Relaxed structures from a DFT study of Al at the Σ5 (310)[001] symmetric tilt grain boundary in fcc Ir

They can include metastable forms and reference structures, such as a clean host or a free molecule. Learned potentials proposed many of the starting structures, and made any amorphous part.

A periodic cell (AlIr175), relaxed in r2SCAN with the first 24 atoms held:
176
Lattice="7.69 6.0794 0 -7.69 6.0794 0 0 0 27.5599" pbc="T T T"
Ir -0.961 2.527 0.591
Ir 2.884 2.526 0.591
Ir -0.961 8.606 0.591
Ir 2.884 8.606 0.591
Ir -6.729 6.672 1.089
Ir -2.884 6.672 1.089
Ir 0.961 6.672 1.089
Ir 4.806 6.672 1.089
Ir -4.806 4.866 1.811
Ir -0.961 4.866 1.811
Ir 2.884 4.866 1.811
Ir -0.961 10.945 1.811
Ir -0.961 1.826 25.749
Ir -4.806 7.905 25.749
Ir -0.961 7.905 25.749
Ir 2.884 7.905 25.749
Ir -2.884 3.633 26.471
Ir 0.961 3.632 26.471
Ir -2.884 9.712 26.471
Ir 0.961 9.712 26.471
Ir -4.806 5.566 26.968
Ir -0.961 5.566 26.968
Ir 2.884 5.566 26.968
Ir 6.729 5.566 26.968
Ir -2.883 3.012 2.32
Ir 0.962 3.017 2.317
Ir -2.883 9.093 2.316
Ir 0.962 9.096 2.316
Ir -0.957 1.219 2.912
Ir -4.806 7.3 2.915
Ir -0.961 7.299 2.915
Ir 2.88 7.299 2.913
Ir -6.731 5.445 3.542
Ir -2.886 5.446 3.542
Ir 0.96 5.445 3.542
Ir 4.805 5.447 3.543
Ir -0.965 3.631 4.187
Ir 2.882 3.634 4.189
Ir -0.963 9.713 4.19
Ir 2.884 9.712 4.188
Ir 0.962 1.819 4.758
Ir -2.884 7.899 4.759
Ir 0.959 7.898 4.757
Ir 4.805 7.898 4.771
Ir -4.807 6.067 5.36
Ir -0.962 6.067 5.36
Ir 2.885 6.066 5.361
Ir 6.725 6.067 5.362
Ir 4.804 4.245 5.983
Ir -2.885 4.25 5.978
Ir 0.96 4.252 5.978
Ir 0.959 10.331 5.978
Ir -0.954 2.411 6.614
Ir 2.883 2.409 6.61
Ir -0.962 8.488 6.61
Ir 2.872 8.491 6.614
Ir -6.731 6.685 7.179
Ir -2.886 6.695 7.181
Ir 0.96 6.684 7.179
Ir 4.804 6.694 7.173
Ir 2.884 4.846 7.812
Ir -4.808 4.85 7.802
Ir -0.963 4.85 7.802
Ir -0.966 10.923 7.813
Ir -2.887 3.038 8.43
Ir 0.947 3.027 8.408
Ir -2.886 9.116 8.442
Ir 0.971 9.107 8.408
Ir -0.964 1.196 9.026
Ir -4.806 7.282 9.028
Ir -0.966 7.282 9.028
Ir 2.88 7.276 9.027
Ir -6.735 5.467 9.597
Ir -2.886 5.461 9.593
Ir 0.963 5.467 9.597
Ir 4.804 5.459 9.592
Ir -0.96 3.645 10.241
Ir 2.877 9.725 10.241
Ir 2.884 3.65 10.274
Ir -0.967 9.728 10.273
Ir 0.978 1.811 10.871
Ir -2.887 7.87 10.865
Ir 0.938 7.89 10.872
Ir 4.802 7.857 10.886
Ir 2.863 6.104 11.449
Ir 6.741 6.103 11.449
Ir -4.816 6.081 11.462
Ir -0.961 6.081 11.464
Al 4.804 4.231 11.939
Ir -2.888 4.229 11.962
Ir 0.963 4.236 11.971
Ir 0.95 10.315 11.972
Ir -0.967 2.424 12.704
Ir 2.883 2.401 12.716
Ir -0.966 8.479 12.717
Ir 2.884 8.504 12.705
Ir 4.803 6.479 13.168
Ir -6.731 6.579 13.193
Ir -2.888 6.564 13.183
Ir 0.958 6.578 13.193
Ir -2.886 9.7 14.314
Ir -2.885 3.568 14.368
Ir 0.952 3.566 14.374
Ir 0.968 9.646 14.375
Ir -4.807 5.494 14.869
Ir -0.966 5.495 14.869
Ir 2.866 5.496 14.866
Ir 6.74 5.496 14.865
Ir 0.957 1.224 15.588
Ir -2.887 7.321 15.569
Ir 0.958 7.303 15.587
Ir 4.802 7.302 15.573
Ir -0.967 3.073 16.091
Ir 2.888 3.078 16.071
Ir -0.972 9.159 16.07
Ir 2.884 9.152 16.091
Ir -2.887 4.871 16.692
Ir 0.957 4.869 16.694
Ir 4.803 4.873 16.691
Ir 0.959 10.948 16.694
Ir -4.805 6.724 17.309
Ir -0.969 6.724 17.309
Ir 2.883 6.717 17.311
Ir 6.725 6.718 17.311
Ir -2.885 2.453 17.959
Ir 0.964 2.453 17.959
Ir -2.885 8.533 17.956
Ir 0.957 8.533 17.959
Ir -4.808 4.263 18.532
Ir -0.964 4.263 18.532
Ir 2.882 4.262 18.527
Ir -0.964 10.342 18.527
Ir -6.73 6.094 19.133
Ir -2.887 6.095 19.133
Ir 0.957 6.094 19.133
Ir 4.803 6.095 19.133
Ir -0.96 1.829 19.751
Ir -4.806 7.909 19.751
Ir -0.963 7.909 19.751
Ir 2.88 7.908 19.751
Ir -2.886 3.669 20.379
Ir 0.96 3.67 20.38
Ir -2.886 9.749 20.379
Ir 0.959 9.749 20.381
Ir -4.807 5.464 20.951
Ir -0.963 5.465 20.951
Ir 2.882 5.464 20.95
Ir 6.728 5.464 20.95
Ir 0.961 1.226 21.578
Ir -2.885 7.305 21.579
Ir 0.958 7.305 21.578
Ir 4.805 7.304 21.576
Ir -0.961 3.039 22.197
Ir 2.884 3.04 22.198
Ir -0.962 9.119 22.198
Ir 2.884 9.119 22.198
Ir -2.884 4.869 22.801
Ir 0.961 4.869 22.801
Ir 4.806 4.869 22.8
Ir 0.961 10.949 22.801
Ir -4.808 6.681 23.37
Ir -0.963 6.681 23.37
Ir 2.882 6.681 23.369
Ir 6.727 6.681 23.369
Ir -2.884 2.413 24.019
Ir 0.961 2.413 24.019
Ir -2.884 8.492 24.019
Ir 0.961 8.492 24.019
Ir -4.806 4.264 24.644
Ir -0.96 4.264 24.643
Ir 2.885 4.265 24.644
Ir -0.961 10.344 24.644
Ir -6.728 6.058 25.243
Ir -2.883 6.058 25.243
Ir 0.962 6.059 25.243
Ir 4.807 6.058 25.242

A periodic cell (AlIr175), relaxed in r2SCAN with the first 24 atoms held:
176
Lattice="7.69 6.0794 0 -7.69 6.0794 0 0 0 27.5599" pbc="T T T"
Ir -0.961 2.527 0.591
Ir 2.884 2.526 0.591
Ir -0.961 8.606 0.591
Ir 2.884 8.606 0.591
Ir -6.729 6.672 1.089
Ir -2.884 6.672 1.089
Ir 0.961 6.672 1.089
Ir 4.806 6.672 1.089
Ir -4.806 4.866 1.811
Ir -0.961 4.866 1.811
Ir 2.884 4.866 1.811
Ir -0.961 10.945 1.811
Ir -0.961 1.826 25.749
Ir -4.806 7.905 25.749
Ir -0.961 7.905 25.749
Ir 2.884 7.905 25.749
Ir -2.884 3.633 26.471
Ir 0.961 3.632 26.471
Ir -2.884 9.712 26.471
Ir 0.961 9.712 26.471
Ir -4.806 5.566 26.968
Ir -0.961 5.566 26.968
Ir 2.884 5.566 26.968
Ir 6.729 5.566 26.968
Ir -2.882 3.018 2.316
Ir 0.961 3.018 2.316
Ir -2.882 9.099 2.313
Ir 0.962 9.099 2.313
Ir -0.961 1.221 2.92
Ir -4.805 7.304 2.912
Ir -0.961 7.303 2.913
Ir 2.883 7.304 2.912
Ir -6.728 5.452 3.538
Ir -2.885 5.452 3.54
Ir 0.959 5.453 3.539
Ir 4.803 5.452 3.538
Ir -0.963 3.64 4.188
Ir 2.882 3.639 4.186
Ir -0.962 9.722 4.186
Ir 2.883 9.719 4.186
Ir 0.961 1.828 4.756
Ir -2.882 7.908 4.755
Ir 0.959 7.908 4.756
Ir 4.805 7.908 4.756
Ir -4.805 6.077 5.356
Ir -0.962 6.077 5.358
Ir 2.882 6.077 5.356
Ir 6.729 6.074 5.368
Ir -2.886 4.262 5.977
Ir 0.961 4.261 5.977
Ir 4.805 4.262 5.976
Ir 0.96 10.342 5.975
Ir -0.962 2.42 6.602
Ir 2.889 2.424 6.601
Ir -0.963 8.501 6.607
Ir 2.877 8.503 6.601
Ir -6.719 6.71 7.18
Ir -2.884 6.704 7.175
Ir 0.959 6.704 7.176
Ir 4.794 6.71 7.18
Ir -4.811 4.861 7.801
Ir -0.962 4.862 7.802
Ir 2.886 4.862 7.801
Ir -0.962 10.951 7.79
Ir -2.886 3.047 8.413
Ir 0.959 3.047 8.413
Ir -2.879 9.133 8.428
Ir 0.952 9.132 8.428
Ir -0.964 1.218 9.026
Ir -4.809 7.297 9.016
Ir -0.964 7.303 9.032
Ir 2.883 7.298 9.016
Ir -6.736 5.482 9.595
Ir -2.884 5.486 9.592
Ir 0.959 5.487 9.592
Ir 4.81 5.481 9.594
Ir -0.963 3.651 10.232
Ir 2.878 3.674 10.235
Ir 2.886 9.753 10.235
Ir -0.962 9.748 10.277
Ir 0.961 1.813 10.863
Ir -2.875 7.9 10.866
Ir 0.944 7.9 10.867
Ir 4.801 7.893 10.863
Ir -0.964 6.076 11.429
Ir -4.799 6.112 11.458
Ir 2.87 6.113 11.458
Ir 6.725 6.093 11.472
Ir -2.881 4.26 11.967
Ir 0.951 4.259 11.965
Ir 4.775 4.26 11.974
Ir 0.986 10.338 11.975
Ir -0.964 2.447 12.687
Ir 2.887 2.453 12.677
Ir 2.876 8.531 12.678
Al -0.965 8.486 12.82
Ir -6.721 6.602 13.19
Ir -2.886 6.603 13.193
Ir 0.959 6.601 13.193
Ir 4.795 6.601 13.191
Ir -2.883 3.542 14.369
Ir 0.961 3.543 14.369
Ir -2.901 9.606 14.358
Ir 0.977 9.605 14.359
Ir -4.806 5.478 14.877
Ir -0.963 5.478 14.862
Ir 2.879 5.479 14.879
Ir 6.728 5.461 14.852
Ir 0.958 1.202 15.594
Ir -2.889 7.276 15.602
Ir 0.96 7.276 15.601
Ir 4.804 7.281 15.595
Ir 2.874 3.047 16.104
Ir -0.963 3.051 16.096
Ir -0.964 9.126 16.073
Ir 2.89 9.127 16.105
Ir -2.885 4.846 16.695
Ir 0.957 4.846 16.696
Ir 4.806 4.842 16.689
Ir 0.958 10.922 16.688
Ir -4.809 6.697 17.321
Ir -0.963 6.697 17.324
Ir 2.883 6.696 17.321
Ir 6.727 6.695 17.32
Ir -2.883 2.431 17.97
Ir 0.961 2.431 17.971
Ir -2.882 8.511 17.966
Ir 0.96 8.511 17.966
Ir -4.809 4.244 18.536
Ir -0.962 4.243 18.537
Ir 2.884 4.244 18.536
Ir -0.963 10.325 18.532
Ir -6.73 6.074 19.14
Ir -2.886 6.075 19.14
Ir 0.96 6.076 19.14
Ir 4.805 6.074 19.139
Ir -0.961 1.81 19.755
Ir -4.806 7.892 19.76
Ir -0.962 7.893 19.758
Ir 2.883 7.892 19.759
Ir -2.885 3.654 20.386
Ir 0.96 3.654 20.386
Ir -2.885 9.734 20.384
Ir 0.961 9.734 20.385
Ir -4.806 5.45 20.956
Ir 2.883 5.45 20.957
Ir 6.729 5.449 20.956
Ir -0.962 5.45 20.956
Ir 0.961 1.212 21.581
Ir -2.884 7.293 21.583
Ir 0.96 7.293 21.583
Ir 4.804 7.292 21.582
Ir -0.96 3.028 22.201
Ir 2.884 3.029 22.202
Ir -0.96 9.109 22.201
Ir 2.884 9.109 22.202
Ir -2.883 4.861 22.805
Ir 0.961 4.86 22.805
Ir 4.807 4.861 22.805
Ir 0.961 10.94 22.805
Ir -4.807 6.673 23.374
Ir -0.962 6.673 23.373
Ir 2.882 6.673 23.373
Ir 6.727 6.673 23.371
Ir -2.884 2.406 24.019
Ir 0.961 2.406 24.019
Ir -2.884 8.486 24.02
Ir 0.961 8.486 24.02
Ir -4.805 4.259 24.645
Ir -0.96 4.26 24.646
Ir 2.885 4.26 24.646
Ir -0.96 10.339 24.646
Ir -6.727 6.055 25.245
Ir -2.883 6.054 25.245
Ir 0.962 6.055 25.245
Ir 4.807 6.055 25.245

A periodic cell (AlIr175), relaxed in r2SCAN with the first 24 atoms held:
176
Lattice="7.69 6.0794 0 -7.69 6.0794 0 0 0 27.5599" pbc="T T T"
Ir -0.961 2.527 0.591
Ir 2.884 2.526 0.591
Ir -0.961 8.606 0.591
Ir 2.884 8.606 0.591
Ir -6.729 6.672 1.089
Ir -2.884 6.672 1.089
Ir 0.961 6.672 1.089
Ir 4.806 6.672 1.089
Ir -4.806 4.866 1.811
Ir -0.961 4.866 1.811
Ir 2.884 4.866 1.811
Ir -0.961 10.945 1.811
Ir -0.961 1.826 25.749
Ir -4.806 7.905 25.749
Ir -0.961 7.905 25.749
Ir 2.884 7.905 25.749
Ir -2.884 3.633 26.471
Ir 0.961 3.632 26.471
Ir -2.884 9.712 26.471
Ir 0.961 9.712 26.471
Ir -4.806 5.566 26.968
Ir -0.961 5.566 26.968
Ir 2.884 5.566 26.968
Ir 6.729 5.566 26.968
Ir -2.883 3.021 2.316
Ir 0.961 3.019 2.313
Ir -2.883 9.1 2.316
Ir 0.962 9.099 2.313
Ir -0.962 1.225 2.912
Ir -4.807 7.306 2.915
Ir -0.961 7.306 2.915
Ir 2.884 7.305 2.913
Ir -6.73 5.453 3.539
Ir -2.885 5.453 3.54
Ir 0.959 5.453 3.539
Ir 4.805 5.453 3.548
Ir -0.964 3.643 4.187
Ir 2.881 3.643 4.187
Ir -0.963 9.723 4.187
Ir 2.883 9.722 4.187
Ir 0.961 1.832 4.754
Ir -2.885 7.91 4.759
Ir 0.959 7.911 4.753
Ir 4.805 7.91 4.755
Ir -4.807 6.08 5.362
Ir -0.962 6.08 5.361
Ir 2.875 6.083 5.362
Ir 6.734 6.083 5.362
Ir -2.885 4.267 5.982
Ir 0.962 4.261 5.978
Ir 4.804 4.273 5.973
Ir 0.957 10.339 5.978
Ir -0.963 2.426 6.603
Ir 2.882 2.426 6.608
Ir -0.963 8.505 6.608
Ir 2.881 8.506 6.603
Ir -6.737 6.707 7.166
Ir -2.886 6.71 7.182
Ir 0.967 6.707 7.166
Ir 4.803 6.714 7.182
Ir -4.806 4.868 7.804
Ir -0.965 4.868 7.804
Ir 2.881 4.866 7.805
Ir -0.961 10.946 7.805
Ir -2.886 3.046 8.42
Ir 0.957 3.059 8.422
Ir -2.886 9.127 8.417
Ir 0.959 9.138 8.422
Ir -0.96 1.219 9.026
Ir -4.81 7.3 9.03
Ir -0.963 7.3 9.03
Ir 2.875 7.299 9.026
Ir -6.723 5.495 9.589
Ir -2.887 5.502 9.603
Ir 0.952 5.494 9.588
Ir 4.804 5.481 9.597
Ir -0.961 3.682 10.241
Ir 2.894 3.666 10.244
Ir -0.976 9.744 10.244
Ir 2.878 9.762 10.241
Al -2.886 7.911 10.837
Ir 0.969 1.824 10.866
Ir 0.947 7.904 10.866
Ir 4.803 7.907 10.867
Ir -4.794 6.126 11.47
Ir -0.982 6.126 11.47
Ir 2.877 6.112 11.462
Ir 6.728 6.111 11.461
Ir -2.888 4.276 11.971
Ir 0.965 4.268 11.977
Ir 4.802 4.258 11.965
Ir 0.949 10.347 11.977
Ir -0.965 2.457 12.682
Ir 2.888 2.459 12.677
Ir -0.972 8.539 12.678
Ir 2.881 8.537 12.682
Ir -6.736 6.601 13.19
Ir -2.888 6.615 13.18
Ir 0.963 6.6 13.19
Ir 4.803 6.592 13.188
Ir -2.885 3.536 14.368
Ir 0.96 3.535 14.368
Ir -2.886 9.611 14.367
Ir 0.958 9.615 14.369
Ir -4.817 5.463 14.86
Ir -0.956 5.464 14.859
Ir 2.883 5.467 14.862
Ir 6.723 5.466 14.861
Ir 0.957 1.196 15.593
Ir -2.888 7.27 15.592
Ir 0.958 7.276 15.594
Ir 4.802 7.277 15.589
Ir -0.965 3.045 16.093
Ir 2.88 3.042 16.094
Ir -0.964 9.121 16.093
Ir 2.881 9.124 16.093
Ir -2.887 4.84 16.687
Ir 0.96 4.838 16.693
Ir 4.802 4.839 16.687
Ir 0.955 10.918 16.693
Ir -4.809 6.691 17.317
Ir -0.964 6.69 17.317
Ir 2.882 6.693 17.318
Ir 6.725 6.694 17.319
Ir -2.885 2.426 17.965
Ir 0.96 2.424 17.967
Ir -2.885 8.505 17.966
Ir 0.96 8.504 17.967
Ir -4.809 4.239 18.534
Ir -0.963 4.239 18.534
Ir 2.881 4.239 18.532
Ir -0.963 10.318 18.533
Ir -6.732 6.069 19.137
Ir -2.887 6.069 19.137
Ir 0.959 6.069 19.137
Ir 4.803 6.069 19.137
Ir -0.963 1.806 19.756
Ir -4.808 7.885 19.755
Ir -0.962 7.886 19.756
Ir 2.883 7.886 19.756
Ir -2.886 3.649 20.383
Ir 0.959 3.65 20.383
Ir -2.886 9.728 20.381
Ir 0.96 9.729 20.383
Ir -4.808 5.446 20.954
Ir -0.962 5.445 20.954
Ir 2.883 5.444 20.955
Ir 6.727 5.445 20.955
Ir 0.959 1.208 21.581
Ir -2.886 7.288 21.581
Ir 0.959 7.288 21.581
Ir 4.804 7.288 21.581
Ir -0.961 3.025 22.2
Ir 2.883 3.025 22.2
Ir -0.961 9.104 22.2
Ir 2.884 9.105 22.2
Ir -2.884 4.857 22.803
Ir 0.961 4.857 22.804
Ir 4.806 4.856 22.802
Ir 0.961 10.936 22.804
Ir -4.808 6.671 23.372
Ir -0.963 6.67 23.372
Ir 2.882 6.67 23.372
Ir 6.726 6.67 23.372
Ir -2.884 2.404 24.018
Ir 0.961 2.404 24.019
Ir -2.884 8.484 24.019
Ir 0.961 8.483 24.019
Ir -4.805 4.258 24.645
Ir -0.961 4.258 24.645
Ir 2.885 4.258 24.645
Ir -0.961 10.338 24.645
Ir -6.728 6.054 25.244
Ir -2.883 6.053 25.243
Ir 0.962 6.053 25.244
Ir 4.807 6.053 25.244

A periodic cell (AlIr175), relaxed in r2SCAN with the first 24 atoms held:
176
Lattice="7.69 6.0794 0 -7.69 6.0794 0 0 0 27.5599" pbc="T T T"
Ir -0.961 2.527 0.591
Ir 2.884 2.526 0.591
Ir -0.961 8.606 0.591
Ir 2.884 8.606 0.591
Ir -6.729 6.672 1.089
Ir -2.884 6.672 1.089
Ir 0.961 6.672 1.089
Ir 4.806 6.672 1.089
Ir -4.806 4.866 1.811
Ir -0.961 4.866 1.811
Ir 2.884 4.866 1.811
Ir -0.961 10.945 1.811
Ir -0.961 1.826 25.749
Ir -4.806 7.905 25.749
Ir -0.961 7.905 25.749
Ir 2.884 7.905 25.749
Ir -2.884 3.633 26.471
Ir 0.961 3.632 26.471
Ir -2.884 9.712 26.471
Ir 0.961 9.712 26.471
Ir -4.806 5.566 26.968
Ir -0.961 5.566 26.968
Ir 2.884 5.566 26.968
Ir 6.729 5.566 26.968
Ir -2.882 3.016 2.317
Ir 0.961 3.016 2.316
Ir -2.883 9.097 2.315
Ir 0.962 9.097 2.315
Ir -0.961 1.219 2.923
Ir -4.806 7.302 2.913
Ir -0.961 7.301 2.914
Ir 2.882 7.301 2.913
Ir -6.73 5.45 3.54
Ir -2.886 5.449 3.54
Ir 0.96 5.449 3.541
Ir 4.804 5.449 3.539
Ir -0.963 3.637 4.186
Ir 2.882 3.637 4.185
Ir -0.963 9.715 4.189
Ir 2.88 9.716 4.184
Ir 0.969 1.828 4.763
Ir -2.884 7.904 4.76
Ir 0.959 7.904 4.759
Ir 4.795 7.907 4.764
Ir 6.727 6.078 5.35
Ir -4.808 6.068 5.36
Ir -0.962 6.073 5.361
Ir 2.884 6.069 5.36
Ir -2.885 4.255 5.975
Ir 0.96 4.256 5.976
Ir 4.806 4.256 5.982
Ir 0.958 10.335 5.982
Ir -0.964 2.414 6.606
Ir 2.881 2.415 6.599
Ir -0.963 8.498 6.614
Ir 2.884 8.494 6.598
Ir -6.731 6.694 7.174
Ir -2.884 6.698 7.178
Ir 0.956 6.698 7.178
Ir 4.804 6.694 7.176
Ir -0.963 4.848 7.8
Ir -4.811 4.861 7.804
Ir 2.884 4.861 7.804
Ir -0.963 10.929 7.806
Ir -2.891 3.037 8.421
Ir 0.962 3.035 8.421
Ir -2.887 9.116 8.428
Ir 0.959 9.115 8.427
Ir -0.965 1.195 9.023
Ir -4.8 7.291 9.021
Ir -0.965 7.301 9.035
Ir 2.872 7.291 9.022
Ir -6.748 5.468 9.591
Ir -2.888 5.476 9.591
Ir 0.961 5.476 9.591
Ir 4.822 5.467 9.59
Ir -0.964 3.66 10.239
Ir 2.897 3.663 10.236
Ir 2.866 9.742 10.236
Al -0.965 9.718 10.324
Ir 0.962 1.806 10.864
Ir -2.88 7.894 10.87
Ir 0.95 7.894 10.869
Ir 4.799 7.885 10.865
Ir -4.824 6.086 11.467
Ir -0.965 6.108 11.464
Ir 2.893 6.086 11.467
Ir 6.725 6.122 11.452
Ir -2.894 4.245 11.961
Ir 0.962 4.245 11.961
Ir 4.785 4.245 11.959
Ir 0.972 10.323 11.959
Ir -0.965 2.445 12.7
Ir 2.881 2.431 12.691
Ir -0.965 8.483 12.717
Ir 2.88 8.509 12.691
Ir -6.739 6.582 13.186
Ir -2.9 6.572 13.189
Ir 0.971 6.572 13.189
Ir 4.811 6.581 13.186
Ir -2.883 3.553 14.368
Ir 0.958 3.553 14.369
Ir -2.879 9.63 14.365
Ir 0.955 9.63 14.365
Ir -4.813 5.482 14.869
Ir -0.964 5.481 14.868
Ir 2.884 5.481 14.87
Ir 6.726 5.479 14.869
Ir 0.956 1.211 15.587
Ir -2.887 7.29 15.586
Ir 0.958 7.291 15.585
Ir 4.805 7.291 15.587
Ir -0.964 3.061 16.095
Ir 2.881 3.061 16.088
Ir -0.964 9.137 16.092
Ir 2.88 9.141 16.088
Ir -2.888 4.855 16.692
Ir 0.959 4.855 16.692
Ir 4.804 4.854 16.691
Ir 0.957 10.934 16.691
Ir -4.809 6.708 17.317
Ir -0.963 6.707 17.316
Ir 2.882 6.708 17.317
Ir 6.726 6.707 17.317
Ir -2.885 2.44 17.965
Ir 0.961 2.44 17.964
Ir -2.885 8.519 17.965
Ir 0.961 8.519 17.965
Ir -4.809 4.252 18.533
Ir -0.964 4.252 18.534
Ir 2.882 4.252 18.533
Ir -0.964 10.331 18.534
Ir -6.732 6.083 19.137
Ir -2.887 6.083 19.137
Ir 0.959 6.083 19.137
Ir 4.803 6.083 19.136
Ir -0.962 1.819 19.755
Ir -4.807 7.899 19.755
Ir -0.962 7.898 19.755
Ir 2.883 7.898 19.755
Ir -2.885 3.661 20.383
Ir 0.959 3.661 20.383
Ir -2.885 9.74 20.383
Ir 0.96 9.74 20.383
Ir -4.807 5.456 20.954
Ir -0.962 5.456 20.953
Ir 2.883 5.456 20.953
Ir 6.728 5.455 20.954
Ir 0.959 1.218 21.58
Ir -2.885 7.298 21.581
Ir 0.959 7.298 21.581
Ir 4.805 7.297 21.58
Ir -0.961 3.033 22.2
Ir 2.884 3.033 22.2
Ir -0.961 9.113 22.2
Ir 2.884 9.113 22.2
Ir -2.884 4.864 22.803
Ir 0.961 4.864 22.803
Ir 4.806 4.864 22.803
Ir 0.961 10.943 22.803
Ir -4.808 6.677 23.371
Ir -0.963 6.677 23.372
Ir 2.882 6.677 23.371
Ir 6.727 6.677 23.371
Ir -2.884 2.409 24.019
Ir 0.961 2.409 24.019
Ir -2.884 8.488 24.019
Ir 0.961 8.488 24.02
Ir -4.806 4.262 24.645
Ir -0.961 4.261 24.644
Ir 2.885 4.262 24.645
Ir -0.961 10.341 24.645
Ir -6.728 6.056 25.244
Ir -2.883 6.056 25.244
Ir 0.962 6.056 25.244
Ir 4.807 6.056 25.244

A periodic cell (AlIr175), relaxed in r2SCAN with the first 24 atoms held:
176
Lattice="7.69 6.0794 0 -7.69 6.0794 0 0 0 27.5599" pbc="T T T"
Ir -0.961 2.527 0.591
Ir 2.884 2.526 0.591
Ir -0.961 8.606 0.591
Ir 2.884 8.606 0.591
Ir -6.729 6.672 1.089
Ir -2.884 6.672 1.089
Ir 0.961 6.672 1.089
Ir 4.806 6.672 1.089
Ir -4.806 4.866 1.811
Ir -0.961 4.866 1.811
Ir 2.884 4.866 1.811
Ir -0.961 10.945 1.811
Ir -0.961 1.826 25.749
Ir -4.806 7.905 25.749
Ir -0.961 7.905 25.749
Ir 2.884 7.905 25.749
Ir -2.884 3.633 26.471
Ir 0.961 3.632 26.471
Ir -2.884 9.712 26.471
Ir 0.961 9.712 26.471
Ir -4.806 5.566 26.968
Ir -0.961 5.566 26.968
Ir 2.884 5.566 26.968
Ir 6.729 5.566 26.968
Ir -2.882 3.018 2.315
Ir 0.962 3.018 2.315
Ir -2.885 9.096 2.314
Ir 0.964 9.096 2.314
Ir -0.962 1.224 2.914
Ir -4.807 7.302 2.913
Ir -0.961 7.303 2.913
Ir 2.884 7.302 2.913
Ir -6.731 5.45 3.539
Ir -2.886 5.45 3.541
Ir 0.96 5.449 3.541
Ir 4.805 5.449 3.54
Ir -0.963 3.637 4.188
Ir 2.881 3.636 4.186
Ir -0.963 9.713 4.194
Ir 2.882 9.716 4.187
Ir 0.961 1.824 4.756
Ir -2.887 7.903 4.754
Ir 0.961 7.904 4.754
Ir 4.804 7.904 4.756
Ir -4.806 6.074 5.357
Ir -0.962 6.073 5.361
Ir 2.881 6.073 5.356
Ir 6.727 6.073 5.356
Ir -2.884 4.256 5.98
Ir 0.958 4.256 5.98
Ir 4.797 4.26 5.983
Ir 0.966 10.34 5.982
Ir -0.963 2.415 6.607
Ir 2.885 2.414 6.607
Ir -0.964 8.503 6.587
Ir 2.879 8.493 6.607
Ir -6.73 6.698 7.173
Ir -2.883 6.7 7.182
Ir 0.956 6.7 7.182
Ir 4.801 6.698 7.173
Ir -4.809 4.858 7.796
Ir -0.963 4.857 7.812
Ir 2.883 4.857 7.797
Ir -0.964 10.941 7.808
Ir -2.884 3.039 8.421
Ir 0.956 3.039 8.421
Ir -2.88 9.116 8.42
Ir 0.952 9.116 8.42
Ir -0.964 1.203 9.022
Ir -4.807 7.291 9.025
Ir -0.964 7.279 9.037
Ir 2.879 7.292 9.024
Ir -6.728 5.47 9.589
Ir -2.881 5.472 9.596
Ir 0.954 5.472 9.595
Ir 4.801 5.471 9.589
Ir 2.874 3.667 10.232
Ir -0.965 9.728 10.249
Ir 2.887 9.746 10.231
Ir -0.965 3.667 10.259
Ir 0.962 1.814 10.864
Ir -2.869 7.881 10.866
Ir 0.938 7.881 10.867
Ir 4.798 7.894 10.864
Ir -4.796 6.098 11.466
Al -0.965 6.103 11.545
Ir 2.864 6.098 11.466
Ir 6.725 6.099 11.459
Ir -2.91 4.253 11.97
Ir 0.978 4.254 11.97
Ir 4.796 4.25 11.967
Ir 0.962 10.329 11.967
Ir 2.898 2.434 12.688
Ir -0.965 2.452 12.677
Ir 2.863 8.514 12.688
Ir -0.966 8.579 12.71
Ir -6.728 6.587 13.185
Ir -2.891 6.591 13.177
Ir 0.961 6.592 13.178
Ir 4.798 6.587 13.185
Ir -2.887 3.555 14.373
Ir 0.962 3.556 14.373
Ir -2.893 9.629 14.37
Ir 0.969 9.627 14.37
Ir -4.814 5.472 14.876
Ir -0.963 5.484 14.86
Ir 2.887 5.472 14.875
Ir 6.727 5.488 14.866
Ir 0.958 1.212 15.587
Ir -2.879 7.285 15.588
Ir 0.95 7.285 15.589
Ir 4.802 7.291 15.587
Ir -0.964 3.062 16.093
Ir 2.88 3.056 16.095
Ir -0.964 9.138 16.085
Ir 2.882 9.135 16.095
Ir -2.887 4.854 16.695
Ir 0.959 4.854 16.696
Ir 4.805 4.854 16.693
Ir 0.956 10.933 16.692
Ir -4.807 6.707 17.316
Ir -0.964 6.704 17.318
Ir 2.88 6.707 17.317
Ir 6.726 6.708 17.318
Ir -2.883 2.439 17.966
Ir 0.96 2.439 17.966
Ir -2.885 8.52 17.965
Ir 0.961 8.52 17.965
Ir -4.81 4.251 18.535
Ir -0.963 4.252 18.535
Ir 2.883 4.252 18.535
Ir -0.964 10.331 18.53
Ir -6.731 6.083 19.137
Ir -2.887 6.084 19.138
Ir 0.959 6.084 19.138
Ir 4.803 6.083 19.138
Ir -0.962 1.819 19.756
Ir -4.807 7.898 19.757
Ir -0.962 7.898 19.756
Ir 2.883 7.898 19.757
Ir -2.886 3.661 20.383
Ir 0.96 3.661 20.383
Ir -2.886 9.739 20.381
Ir 0.96 9.74 20.382
Ir -4.808 5.456 20.955
Ir -0.962 5.456 20.954
Ir 2.883 5.456 20.955
Ir 6.728 5.455 20.954
Ir 0.96 1.219 21.581
Ir -2.885 7.298 21.582
Ir 0.96 7.298 21.582
Ir 4.805 7.298 21.581
Ir -0.961 3.034 22.2
Ir 2.884 3.033 22.201
Ir -0.961 9.113 22.2
Ir 2.884 9.113 22.201
Ir -2.884 4.864 22.804
Ir 0.961 4.864 22.804
Ir 4.806 4.864 22.803
Ir 0.96 10.943 22.803
Ir -4.808 6.677 23.372
Ir -0.963 6.677 23.372
Ir 2.882 6.677 23.372
Ir 6.727 6.677 23.371
Ir -2.884 2.409 24.02
Ir 0.961 2.409 24.019
Ir -2.884 8.489 24.02
Ir 0.961 8.489 24.02
Ir -4.806 4.262 24.645
Ir -0.96 4.262 24.645
Ir 2.885 4.262 24.645
Ir -0.96 10.341 24.644
Ir -6.727 6.056 25.244
Ir -2.883 6.056 25.244
Ir 0.963 6.056 25.244
Ir 4.807 6.056 25.243
